Crystal record: LuCrB4 (Cmmm)

LuCrB4 was modelled from ScCrB4 (Cmmm; itself a constructed crystal) by replacing Sc by Lu.

Method
The geometry is from r2SCAN (VASP, 520 eV cutoff) under symmetry constraints. Values from PBEsol (VASP) and the machine-learned potential PET-OMat-S follow a separate relaxation.

Computing times, on virtual CPUs of a shared Intel Xeon server
Method | k-points | One run
r2SCAN (VASP) | 5×5×9 | not given
r2SCAN (GPAW) | 5×5×9 | 2.6 min on 8 CPUs
PBEsol (VASP) | 5×5×9 | not given
revTPSS (VASP) | 5×5×9 | not given
OFR2 (VASP) | 5×5×9 | not given
PET-OMat-S | n/a | under 1 s on 1 CPU
PBEsol+DMFT (w2dynamics) | 10×6×6 | not given
One run is the wall time to compute the 12-atom cell from scratch, at fixed geometry with those k-points, plus any analysis of its bands, orbitals and charges, which differs between methods. DMFT's k-points and times are for primitive cells, which can have fewer atoms, and one run covers its bands and all the iterations of its loop.

The properties listed below are for a state with no moment on Cr. The density of states is a broadened average over interpolated bands, and can be 20% or more from the value at the Fermi level itself.

Structure
data_LuCrB4
_symmetry_space_group_name_H-M 'Cmmm'
_symmetry_Int_Tables_number 65
_cell_length_a 7.172
_cell_length_b 9.241
_cell_length_c 3.382
_cell_angle_alpha 90
_cell_angle_beta 90
_cell_angle_gamma 90
loop_
_atom_site_label
_atom_site_fract_x
_atom_site_fract_y
_atom_site_fract_z
B1 0.127 0 0.5
B2 0 0.4077 0.5
B3 0.2752 0.157 0.5
Lu1 0 0.1986 0
Cr1 0.3399 0 0

Stability
At 0 K, PET-OMat-S finds no imaginary vibration in a supercell of 24 atoms.

Properties
Property | Method and value
Formation energy (eV/atom) | r2SCAN gives −0.677, PBEsol gives −0.726, PET-OMat-S gives −0.691
Volume per atom (Å³) | r2SCAN gives 9.34, PBEsol gives 9.15, PET-OMat-S gives 9.40
Bulk modulus (GPa) | PET-OMat-S gives 218
Density of states within 0.4 eV of E_F (states/eV per atom) | r2SCAN gives 0.19, PBEsol gives 0.23

It has no band gap in r2SCAN, and the states at the Fermi level are mainly Cr d. Dynamical mean-field theory (PBEsol+DMFT in w2dynamics; U = 4.5 eV and J = 0.7 eV on Cr d; no 4f states) describes the paramagnet at 600 K. Such results depend on U and J. The paramagnet is a Fermi liquid. It has a mass enhancement of 1.2 and no large unscreened d moment.